Relaxed surfaces of ZnSb2 (Pna21)

Miller indices refer to the conventional cell with roughly a = 10.5 Å, b = 5.9 Å, c = 6.0 Å. A slab's termination, or an adsorbate's site, needn't be the most stable one. Unless it was free, the lattice is the bulk crystal's, which may come from another functional.

A (100) slab (16 Sb and 8 Zn atoms), relaxed in r2SCAN+rVV10:
24
Lattice="5.9213 0 0 0 5.9211 0 0 0 33.2465" pbc="T T F"
Sb 0.381 4.771 6.916
Zn 2.107 0.621 7.718
Sb 4.421 5.81 8.708
Sb 1.581 2.952 8.758
Zn 3.581 3.87 10.259
Sb 5.433 1.976 10.359
Sb 2.476 4.94 12.384
Zn 0.618 0.903 12.482
Sb 1.413 2.878 14.014
Sb 4.59 5.839 13.983
Zn 5.384 3.861 15.512
Sb 3.526 1.979 15.614
Sb 0.565 4.94 17.633
Zn 2.424 0.901 17.735
Sb 4.374 5.838 19.233
Sb 1.629 2.879 19.264
Zn 3.578 3.863 20.764
Sb 5.436 1.979 20.862
Sb 2.473 4.936 22.887
Zn 0.621 0.91 22.988
Sb 1.46 2.849 24.539
Sb 4.542 5.913 24.489
Zn 5.068 3.582 25.528
Sb 3.342 1.81 26.331

A (110) slab (24 Sb and 12 Zn atoms), relaxed in r2SCAN+rVV10:
36
Lattice="5.9211 0 0 0 12.0466 0 0 0 29.2667" pbc="T T F"
Sb 0.035 2.428 7.827
Sb 2.503 8.205 7.923
Sb 4.893 6.619 8.073
Zn 3.844 10.324 8.201
Zn 4.139 4.177 8.656
Sb 5.107 0.193 9.282
Sb 1.922 3.284 9.812
Sb 1.873 8.74 10.635
Sb 5.674 6.828 10.757
Sb 2.894 0.906 10.921
Zn 0.976 11.174 10.901
Zn 0.813 4.623 11.785
Zn 3.758 7.81 12.238
Sb 2.785 5.561 13.247
Sb 5.821 11.586 13.277
Zn 3.822 1.249 13.376
Sb 4.866 3.639 13.388
Sb 4.899 9.118 14.227
Sb 1.938 0.422 15.039
Sb 1.905 5.901 15.878
Zn 0.861 8.292 15.891
Sb 5.745 3.98 16.02
Sb 2.86 10.001 15.99
Zn 0.797 1.73 17.028
Zn 3.773 4.918 17.481
Sb 5.855 8.635 18.346
Zn 3.937 10.413 18.366
Sb 2.713 2.712 18.51
Sb 4.834 0.801 18.631
Sb 4.882 6.257 19.454
Sb 2.146 9.348 19.985
Zn 1.178 5.363 20.611
Zn 0.884 11.263 21.066
Sb 1.933 2.922 21.193
Sb 5.464 1.336 21.343
Sb 2.996 7.113 21.439

A (301) slab (32 Sb and 16 Zn atoms), relaxed in r2SCAN+rVV10 with the first 19 atoms held:
48
Lattice="5.9213 0 0 0 20.6298 0 0 0 26.9609" pbc="T T F"
Zn 0.575 6.377 11.198
Sb 3.487 0.619 11.427
Sb 0.527 17.675 11.657
Sb 4.546 4.77 11.985
Sb 1.586 15.07 12.011
Zn 5.346 2.292 12.293
Zn 2.386 19.241 12.703
Sb 5.395 13.483 12.932
Sb 2.434 9.909 13.162
Sb 1.375 7.304 13.517
Sb 4.336 17.634 13.491
Zn 3.536 15.156 13.799
Zn 0.575 11.475 14.209
Sb 3.487 5.717 14.438
Sb 0.527 2.143 14.668
Sb 4.546 9.868 14.996
Sb 1.586 20.168 15.022
Zn 5.346 7.39 15.304
Zn 2.386 3.71 15.714
Sb 2.555 20.31 6.934
Sb 1.37 17.79 7.525
Zn 0.908 0.888 8.52
Sb 0.415 12.593 8.481
Sb 3.218 16.287 8.743
Sb 4.518 20.368 8.918
Sb 1.569 10.061 9.041
Zn 5.195 17.875 9.339
Zn 2.242 14.035 9.666
Sb 2.532 4.931 10.024
Sb 5.588 8.575 10.198
Sb 4.336 12.629 10.431
Sb 1.438 2.356 10.581
Zn 3.638 10.148 10.836
Sb 5.494 18.465 15.963
Sb 2.49 14.96 16.199
Zn 3.792 20.384 16.373
Sb 1.389 12.373 16.523
Sb 4.416 2.236 16.59
Zn 0.204 16.031 16.924
Sb 3.447 10.741 17.474
Sb 0.514 7.203 17.679
Zn 5.07 12.8 17.837
Sb 1.604 4.605 18.057
Zn 2.801 8.282 18.383
Sb 4.217 15.157 18.437
Sb 5.583 2.892 19.096
Zn 3.959 4.971 19.268
Sb 4.693 7.38 19.89

A (310) slab (32 Sb and 16 Zn atoms), relaxed in r2SCAN+rVV10 with the first 19 atoms held:
48
Lattice="5.9211 0 0 0 20.6303 0 0 0 26.9497" pbc="T T F"
Sb 1.947 3.153 11.312
Sb 4.908 6.727 11.542
Sb 5.806 9.36 11.845
Sb 2.845 19.69 11.871
Zn 3.829 1.499 12.167
Zn 0.868 5.18 12.577
Zn 3.829 10.824 12.752
Zn 0.868 14.505 13.162
Sb 2.845 6.645 13.484
Sb 5.806 16.944 13.458
Sb 1.947 9.277 13.788
Sb 4.908 12.851 14.017
Sb 1.947 18.685 14.323
Sb 4.908 1.629 14.553
Sb 5.806 4.261 14.856
Sb 2.845 14.592 14.882
Zn 3.829 17.031 15.178
Zn 0.868 0.082 15.588
Zn 3.829 5.726 15.763
Sb 5.657 6.791 7.406
Sb 4.722 2.273 7.842
Zn 0.441 4.311 7.812
Sb 4.772 11.872 8.333
Sb 0.051 14.415 8.522
Sb 1.592 8.173 8.822
Sb 2.86 4.171 8.864
Zn 3.714 6.678 9.198
Zn 0.746 10.533 9.52
Zn 4.113 15.418 10.013
Sb 5.72 1.533 10.349
Sb 2.876 11.728 10.462
Zn 0.608 19.721 10.575
Sb 1.868 14.309 10.749
Sb 4.799 17.828 10.981
Zn 0.87 9.422 16.177
Sb 2.795 1.683 16.451
Sb 5.855 11.89 16.465
Sb 4.655 7.98 16.618
Sb 1.863 4.285 16.919
Sb 1.919 13.682 17.374
Sb 4.835 17.248 17.595
Zn 3.539 11.615 17.655
Sb 5.878 19.819 17.902
Sb 2.716 9.214 18.099
Zn 1.161 16.087 18.296
Zn 3.542 0.2 18.485
Sb 2.997 17.11 19.814
Sb 1.832 19.666 20.053
